Relaxed structures: MgScCo4B4

One point defect at a time was put into MgScCo4B4: B vacancy (site 1 of 2); Mg vacancy; Sc vacancy. The perfect cell has 40 atoms. Its lattice was held, and the atoms relaxed.

A neutral B vacancy (site 1 of 2) in MgScCo4B4 (P4/mmm), 40-atom cell, relaxed in r2SCAN:
{"group": "I4mm", "cell": {"a": 6.913, "c": 16.514}, "sites": [["B", "2a", 0, 0, 0.3221], ["B", "2a", 0, 0, 0.6921], ["B", "2a", 0, 0, 0.8096], ["B", "4b", 0, 0.5, 0.1871], ["B", "4b", 0, 0.5, 0.3096], ["B", "8c", 0.2492, 0.2492, 0.562], ["B", "8c", 0.2498, 0.2498, 0.9375], ["Co", "8d", 0, 0.2477, 0.6278], ["Co", "8d", 0, 0.2499, 0.1232], ["Co", "8d", 0, 0.2499, 0.8731], ["Co", "8d", 0, 0.2515, 0.3729], ["Mg", "8c", 0.2481, 0.2481, 0.2502], ["Sc", "2a", 0, 0, 0.4998], ["Sc", "2a", 0, 0, 0.9996], ["Sc", "4b", 0, 0.5, 0.0028]]}

A neutral B vacancy (site 1 of 2) in MgScCo4B4 (P4/mmm), 40-atom cell, relaxed in PBEsol:
{"group": "I4mm", "cell": {"a": 6.89, "c": 16.418}, "sites": [["B", "2a", 0, 0, 0.3212], ["B", "2a", 0, 0, 0.693], ["B", "2a", 0, 0, 0.809], ["B", "4b", 0, 0.5, 0.1884], ["B", "4b", 0, 0.5, 0.3084], ["B", "8c", 0.2491, 0.2491, 0.5605], ["B", "8c", 0.2498, 0.2498, 0.939], ["Co", "8d", 0, 0.2479, 0.6274], ["Co", "8d", 0, 0.2488, 0.1234], ["Co", "8d", 0, 0.2501, 0.8734], ["Co", "8d", 0, 0.2517, 0.3732], ["Mg", "8c", 0.2478, 0.2478, 0.25], ["Sc", "2a", 0, 0, 0.4997], ["Sc", "2a", 0, 0, 0.9992], ["Sc", "4b", 0, 0.5, 0.0028]]}

A neutral Mg vacancy in MgScCo4B4 (P4/mmm), 40-atom cell, relaxed in r2SCAN:
{"group": "I4/mmm", "cell": {"a": 6.913, "c": 16.514}, "sites": [["B", "4e", 0, 0, 0.1875], ["B", "4e", 0, 0, 0.3151], ["B", "8g", 0, 0.5, 0.1855], ["B", "16m", 0.2499, 0.2499, 0.0588], ["Co", "16n", 0, 0.248, 0.3793], ["Co", "16n", 0, 0.2493, 0.1226], ["Mg", "2a", 0, 0, 0], ["Mg", "4c", 0, 0.5, 0], ["Sc", "8f", 0.25, 0.25, 0.25]]}

A neutral Mg vacancy in MgScCo4B4 (P4/mmm), 40-atom cell, relaxed in PBEsol:
{"group": "I4/mmm", "cell": {"a": 6.89, "c": 16.418}, "sites": [["B", "4e", 0, 0, 0.1891], ["B", "4e", 0, 0, 0.3131], ["B", "8g", 0, 0.5, 0.1875], ["B", "16m", 0.2498, 0.2498, 0.4418], ["Co", "16n", 0, 0.248, 0.3788], ["Co", "16n", 0, 0.2495, 0.123], ["Mg", "2a", 0, 0, 0], ["Mg", "4c", 0, 0.5, 0], ["Sc", "8f", 0.25, 0.25, 0.25]]}

A neutral Sc vacancy in MgScCo4B4 (P4/mmm), 40-atom cell, relaxed in r2SCAN:
{"group": "I4/mmm", "cell": {"a": 6.913, "c": 16.514}, "sites": [["B", "4e", 0, 0, 0.1864], ["B", "4e", 0, 0, 0.3095], ["B", "8g", 0, 0.5, 0.1886], ["B", "16m", 0.2489, 0.2489, 0.4387], ["Co", "16n", 0, 0.2485, 0.1243], ["Co", "16n", 0, 0.2487, 0.373], ["Mg", "8f", 0.25, 0.25, 0.25], ["Sc", "2b", 0, 0, 0.5], ["Sc", "4c", 0, 0.5, 0]]}

A neutral Sc vacancy in MgScCo4B4 (P4/mmm), 40-atom cell, relaxed in PBEsol:
{"group": "I4/mmm", "cell": {"a": 6.89, "c": 16.418}, "sites": [["B", "4e", 0, 0, 0.1876], ["B", "4e", 0, 0, 0.3084], ["B", "8g", 0, 0.5, 0.1897], ["B", "16m", 0.2489, 0.2489, 0.4399], ["Co", "16n", 0, 0.2486, 0.1241], ["Co", "16n", 0, 0.2489, 0.3732], ["Mg", "8f", 0.25, 0.25, 0.25], ["Sc", "2b", 0, 0, 0.5], ["Sc", "4c", 0, 0.5, 0]]}
